Relaxed structures: In0.625Al0.375As0.5625P0.4375/CdS0.875Te0.125 on InP(110)

Each layer is strained to the substrate's lattice, and an alloy is one quasirandom cell.

A superlattice of the two layers (Al12As18Cd32In20P14S28Te4), relaxed in r2SCAN:
128
Lattice="8.3226 0 0 0 11.77 0 0 0 33.4048" pbc="T T T"
In 8.304 0.064 0.979
P 6.362 4.589 1
In 4.141 5.838 1.041
As 2.06 10.296 0.963
Al 0.013 5.891 1.095
P 6.249 10.371 1.054
In 4.163 0.02 1.22
P 1.956 4.526 1.175
As 0.096 1.666 3.041
P 4.054 1.747 3.102
Al 2.081 3.11 3.081
In 6.234 3.13 3.085
As 8.303 7.263 3.15
As 4.175 7.459 3.077
In 6.305 8.958 3.141
In 2.016 8.904 3.158
In 0.031 0.231 5.243
In 4.109 0.307 5.231
As 1.989 4.412 5.206
Al 0.024 5.919 5.22
In 4.119 5.973 5.222
As 6.218 10.515 5.225
As 6.317 4.533 5.314
As 2.086 10.383 5.326
As 0.103 7.366 7.239
P 4.057 7.525 7.238
P 8.316 1.802 7.253
P 4.159 1.857 7.273
Al 2.049 3.078 7.301
Al 6.266 3.09 7.297
Al 2.101 8.863 7.258
In 6.227 8.894 7.278
In 4.158 0.21 9.246
In 8.31 0.157 9.204
P 6.327 4.546 9.174
Al 0.024 5.857 9.22
In 4.126 5.905 9.202
As 2.081 10.356 9.196
P 1.987 4.447 9.267
P 6.229 10.475 9.271
As 0.106 1.682 11.322
P 4.056 1.764 11.279
Al 2.093 3.117 11.269
In 6.234 3.143 11.329
As 8.311 7.23 11.279
As 4.177 7.406 11.332
In 6.29 8.933 11.288
In 2.037 8.886 11.373
In 4.112 0.294 13.363
As 1.988 4.413 13.399
Al 0.032 5.935 13.382
As 6.228 10.522 13.368
In 0.044 0.232 13.497
In 4.116 5.97 13.503
As 2.099 10.381 13.545
As 6.328 4.538 13.578
As 0.121 7.45 15.312
P 4.161 1.778 15.431
Al 2.066 2.977 15.435
In 6.213 8.85 15.358
P 0.001 1.744 15.537
Al 6.257 2.99 15.498
P 4.051 7.524 15.512
Al 2.122 8.886 15.492
Cd 4.155 0.043 17.277
Cd 0.009 5.766 17.284
Cd 0.007 0.028 17.402
S 2.094 4.243 17.35
S 6.226 4.251 17.423
Cd 4.145 5.817 17.362
S 2.083 10.184 17.396
S 6.238 10.272 17.461
Cd 6.245 8.524 19.323
S 0.032 7.123 19.448
S 4.131 1.388 19.472
Cd 2.082 2.88 19.545
S 4.128 7.136 19.546
Cd 2.07 8.646 19.482
S 0.04 1.383 19.597
Cd 6.248 2.795 19.589
Cd 4.019 11.608 21.454
S 6.273 4.334 21.628
S 2.055 4.352 21.626
Cd 8.316 5.854 21.645
S 2.032 10.06 21.607
Te 6.293 10.064 21.62
Cd 0.145 0.007 21.724
Cd 4.172 5.776 21.701
Te 4.148 1.336 23.782
Cd 1.963 3.014 23.789
Cd 6.379 2.967 23.775
S 0.038 7.16 23.837
S 4.128 7.16 23.839
Cd 2.087 8.7 23.776
S 0.031 1.374 23.852
Cd 6.24 8.568 23.946
S 6.267 4.295 25.945
Cd 4.151 5.706 25.926
S 2.052 10.106 25.915
Cd 0.017 11.654 25.935
S 2.064 4.287 25.97
Cd 0.019 5.757 25.966
S 6.284 10.119 25.952
Cd 4.162 11.521 26.063
Cd 6.255 8.526 27.914
S 0.028 1.363 28.021
S 4.144 1.367 28.031
Cd 6.254 2.815 28.04
S 4.127 7.158 28.011
Cd 2.069 8.664 28.006
Cd 2.078 2.866 28.08
S 0.041 7.151 28.074
Cd 4.031 11.607 30.049
S 6.274 4.335 30.095
Cd 4.166 5.745 30.137
S 2.034 10.067 30.124
S 2.051 4.333 30.177
Cd 8.319 5.821 30.242
Te 6.294 10.042 30.214
Cd 0.134 11.768 30.162
S 0.025 1.455 32.25
Te 4.152 1.511 32.261
S 4.144 7.164 32.279
Cd 2.099 8.721 32.311
Cd 6.416 3.136 32.351
Cd 1.923 3.165 32.466
S 0.027 7.111 32.527
Cd 6.227 8.639 32.628
